Relaxed structures: Ti10AuSb5

One point defect at a time was put into Ti10AuSb5: Sb vacancy (next to 2 Au and 8 Ti); Sb vacancy (next to 10 Ti). The perfect cell has 32 atoms. Its lattice was held, and the atoms relaxed.

Ti10AuSb5 (C2), relaxed in r2SCAN:
{"group": "C2", "cell": {"a": 11.768, "b": 10.498, "c": 5.317, "beta": 116.86}, "sites": [["Au", "2a", 0, 0, 0], ["Sb", "2b", 0, 0, 0.5], ["Sb", "4c", 0.1636, 0.3364, 0.4136], ["Sb", "4c", 0.1636, 0.6636, 0.9136], ["Ti", "2a", 0, 0.5, 0], ["Ti", "2b", 0, 0.5, 0.5], ["Ti", "4c", 0.0768, 0.7737, 0.3291], ["Ti", "4c", 0.0768, 0.2263, 0.8245], ["Ti", "4c", 0.2263, 0.0768, 0.4785], ["Ti", "4c", 0.2263, 0.9232, 0.974]]}

Ti10AuSb5 (C2), relaxed in PBEsol:
{"group": "C2", "cell": {"a": 11.673, "b": 10.424, "c": 5.254, "beta": 116.75}, "sites": [["Au", "2a", 0, 0, 0], ["Sb", "2b", 0, 0, 0.5], ["Sb", "4c", 0.164, 0.336, 0.414], ["Sb", "4c", 0.164, 0.664, 0.914], ["Ti", "2a", 0, 0.5, 0], ["Ti", "2b", 0, 0.5, 0.5], ["Ti", "4c", 0.0765, 0.774, 0.3292], ["Ti", "4c", 0.0765, 0.226, 0.8238], ["Ti", "4c", 0.226, 0.0765, 0.4786], ["Ti", "4c", 0.226, 0.9235, 0.9733]]}

A neutral Sb vacancy (next to 2 Au and 8 Ti) in Ti10AuSb5 (C2), 32-atom cell, relaxed in r2SCAN:
{"group": "C2", "cell": {"a": 11.768, "b": 10.498, "c": 10.634, "beta": 116.86}, "sites": [["Au", "4c", 0.0015, 0.9999, 0.2387], ["Sb", "2b", 0, 0.9996, 0.5], ["Sb", "4c", 0.163, 0.6648, 0.2029], ["Sb", "4c", 0.1635, 0.3374, 0.9562], ["Sb", "4c", 0.1637, 0.3354, 0.4576], ["Sb", "4c", 0.1642, 0.6627, 0.7105], ["Ti", "2a", 0, 0.4994, 0], ["Ti", "2b", 0, 0.5008, 0.5], ["Ti", "4c", 0.0029, 0.5001, 0.2503], ["Ti", "4c", 0.0745, 0.2186, 0.1564], ["Ti", "4c", 0.0748, 0.7828, 0.916], ["Ti", "4c", 0.0769, 0.774, 0.4115], ["Ti", "4c", 0.0771, 0.2246, 0.6669], ["Ti", "4c", 0.2166, 0.0753, 0.9862], ["Ti", "4c", 0.2197, 0.9249, 0.23], ["Ti", "4c", 0.2248, 0.9232, 0.7405], ["Ti", "4c", 0.226, 0.0763, 0.4869]]}

A neutral Sb vacancy (next to 2 Au and 8 Ti) in Ti10AuSb5 (C2), 32-atom cell, relaxed in PBEsol:
{"group": "C2", "cell": {"a": 11.673, "b": 10.424, "c": 10.507, "beta": 116.75}, "sites": [["Au", "4c", 0.0015, 0.0001, 0.7378], ["Sb", "2a", 0, 0.9997, 0], ["Sb", "4c", 0.1636, 0.6648, 0.7038], ["Sb", "4c", 0.1637, 0.3369, 0.4564], ["Sb", "4c", 0.1641, 0.3353, 0.9574], ["Sb", "4c", 0.1642, 0.6631, 0.2098], ["Ti", "2a", 0, 0.5003, 0], ["Ti", "2b", 0, 0.4997, 0.5], ["Ti", "4c", 0.0025, 0.5001, 0.7502], ["Ti", "4c", 0.0746, 0.7825, 0.4164], ["Ti", "4c", 0.0748, 0.2188, 0.6564], ["Ti", "4c", 0.0765, 0.2243, 0.1667], ["Ti", "4c", 0.0767, 0.7747, 0.9112], ["Ti", "4c", 0.2168, 0.0748, 0.4872], ["Ti", "4c", 0.2201, 0.9249, 0.7299], ["Ti", "4c", 0.2241, 0.9236, 0.2405], ["Ti", "4c", 0.2256, 0.0762, 0.9865]]}

A neutral Sb vacancy (next to 10 Ti) in Ti10AuSb5 (C2), 32-atom cell, relaxed in r2SCAN:
31
Lattice="-5.2489 5.2489 -2.6586 -5.2489 -5.2489 -2.6586 0 0 10.6343" pbc="T T T"
Ti -8.025 0.741 -3.956
Ti -5.491 -0.259 -2.694
Sb -10.455 0.017 -2.651
Ti -6.033 -2.853 -1.287
Sb -3.491 -1.684 -1.329
Ti -8.09 -0.763 -1.291
Sb -6.881 1.775 -1.347
Ti -4.273 2.984 -1.349
Au -10.489 -0.001 0.001
Ti -5.242 -0.001 -0.006
Ti -4.4 -2.844 1.326
Sb -6.948 -1.713 1.346
Ti -2.36 -0.764 1.347
Ti -8.084 0.82 1.311
Sb -3.503 1.766 1.26
Ti -6.054 2.885 1.337
Ti -5.231 0.038 2.663
Ti -6.096 -2.886 3.963
Sb -3.544 -1.713 3.996
Ti -8.145 -0.861 3.963
Ti -2.368 0.81 3.977
Sb -7.01 1.7 3.993
Ti -4.448 2.863 4.006
Sb -5.234 -5.22 5.308
Ti -5.504 -0.239 5.356
Ti -4.555 -2.772 6.641
Ti -2.359 -0.841 6.648
Ti -6.052 2.896 6.622
Sb -3.614 1.615 6.695
Au -5.219 -5.201 7.974
Ti -2.294 0.929 9.289

A neutral Sb vacancy (next to 10 Ti) in Ti10AuSb5 (C2), 32-atom cell, relaxed in PBEsol:
31
Lattice="-5.2118 5.2118 -2.6268 -5.2118 -5.2118 -2.6268 0 0 10.507" pbc="T T T"
Ti -7.976 0.746 -3.907
Ti -5.443 -0.242 -2.666
Sb -10.383 0.014 -2.62
Ti -5.989 -2.834 -1.27
Sb -3.465 -1.674 -1.318
Ti -8.032 -0.759 -1.285
Sb -6.837 1.768 -1.33
Ti -4.239 2.962 -1.329
Au -10.411 0.002 0
Ti -5.203 0.002 -0.012
Ti -4.371 -2.828 1.304
Sb -6.901 -1.705 1.326
Ti -2.341 -0.756 1.329
Ti -8.03 0.808 1.3
Sb -3.481 1.752 1.261
Ti -6.012 2.867 1.32
Ti -5.199 0.032 2.639
Ti -6.056 -2.87 3.921
Sb -3.518 -1.709 3.949
Ti -8.091 -0.859 3.912
Ti -2.349 0.798 3.926
Sb -6.968 1.687 3.947
Ti -4.422 2.846 3.962
Sb -5.198 -5.183 5.245
Ti -5.458 -0.23 5.297
Ti -6.007 2.88 6.544
Ti -4.518 -2.757 6.56
Ti -2.337 -0.836 6.567
Sb -3.588 1.602 6.605
Au -5.18 -5.167 7.879
Ti -2.276 0.926 9.179
